Relaxed structures from a DFT study of perovskite NaTaO3; (001) film at +1% biaxial strain

They can include metastable forms, forms that only their symmetry keeps from distorting, and reference structures, such as a clean host or a free molecule. Many lattices were held, and may come from another functional. Learned potentials proposed many of the starting structures, and made any amorphous part.

A crystal, started in the perovskite structure (NaTaO3), loosely relaxed in PBEsol while clamped as a (001) film:
{"group": "Pm", "cell": {"a": 5.5, "b": 7.859, "c": 5.539, "beta": 90.78}, "sites": [["Na", "1a", 0.0027, 0, 0.0107], ["Na", "1a", 0.5063, 0, 0.5123], ["Na", "1b", 0.0054, 0.5, 0.9819], ["Na", "1b", 0.505, 0.5, 0.4757], ["O", "1a", 0.0629, 0, 0.4971], ["O", "1a", 0.453, 0, 0.969], ["O", "1b", 0.5594, 0.5, 0.0167], ["O", "1b", 0.9498, 0.5, 0.4877], ["O", "2c", 0.22, 0.2708, 0.2071], ["O", "2c", 0.2927, 0.2849, 0.707], ["O", "2c", 0.7208, 0.2149, 0.2778], ["O", "2c", 0.7925, 0.2292, 0.7787], ["Ta", "2c", 0.0051, 0.2499, 0.4951], ["Ta", "2c", 0.5043, 0.2501, 0.9944]]}

A crystal, started in the perovskite structure (NaTaO3), loosely relaxed in PBEsol while clamped as a (001) film:
{"group": "Pmc2_1", "cell": {"a": 7.764, "b": 5.557, "c": 5.557}, "sites": [["Na", "2a", 0, 0.2537, 0.5101], ["Na", "2b", 0.5, 0.244, 0.4796], ["O", "2a", 0, 0.1835, 0.9941], ["O", "2b", 0.5, 0.3166, 0.0112], ["O", "4c", 0.2162, 0.4759, 0.2748], ["O", "4c", 0.2839, 0.0237, 0.7275], ["Ta", "4c", 0.2501, 0.2506, 0.9961]]}

A crystal, started in the perovskite structure (NaTaO3), relaxed in PBEsol while clamped as a (001) film:
{"group": "P2_1/m", "cell": {"a": 5.5, "b": 7.859, "c": 5.539, "beta": 90.78}, "sites": [["Na", "2e", 0.0012, 0.25, 0.4858], ["Na", "2e", 0.4996, 0.25, 0.9818], ["O", "2e", 0.0563, 0.75, 0.005], ["O", "2e", 0.4472, 0.75, 0.4758], ["O", "4f", 0.2136, 0.0205, 0.714], ["O", "4f", 0.2861, 0.035, 0.2145], ["Ta", "2a", 0, 0, 0], ["Ta", "2d", 0.5, 0, 0.5]]}

A crystal, started in the perovskite structure (NaTaO3), relaxed in r2SCAN+rVV10 while clamped as a (001) film:
{"group": "P2_1/m", "cell": {"a": 5.458, "b": 7.812, "c": 5.518, "beta": 90.76}, "sites": [["Na", "2e", 0.0024, 0.25, 0.4759], ["Na", "2e", 0.4966, 0.25, 0.974], ["O", "2e", 0.0666, 0.75, 0.9956], ["O", "2e", 0.4356, 0.75, 0.4772], ["O", "4f", 0.2094, 0.0289, 0.7103], ["O", "4f", 0.2904, 0.0383, 0.2105], ["Ta", "2a", 0, 0, 0], ["Ta", "2d", 0.5, 0, 0.5]]}

A crystal, started in the perovskite structure (NaTaO3), relaxed in LDA while clamped as a (001) film:
{"group": "P2_1/m", "cell": {"a": 5.425, "b": 7.77, "c": 5.49, "beta": 90.77}, "sites": [["Na", "2e", 0.0024, 0.25, 0.4768], ["Na", "2e", 0.4964, 0.25, 0.9738], ["O", "2e", 0.0681, 0.75, 0.9961], ["O", "2e", 0.4345, 0.75, 0.4752], ["O", "4f", 0.2085, 0.029, 0.7094], ["O", "4f", 0.2913, 0.0396, 0.2098], ["Ta", "2a", 0, 0, 0], ["Ta", "2d", 0.5, 0, 0.5]]}
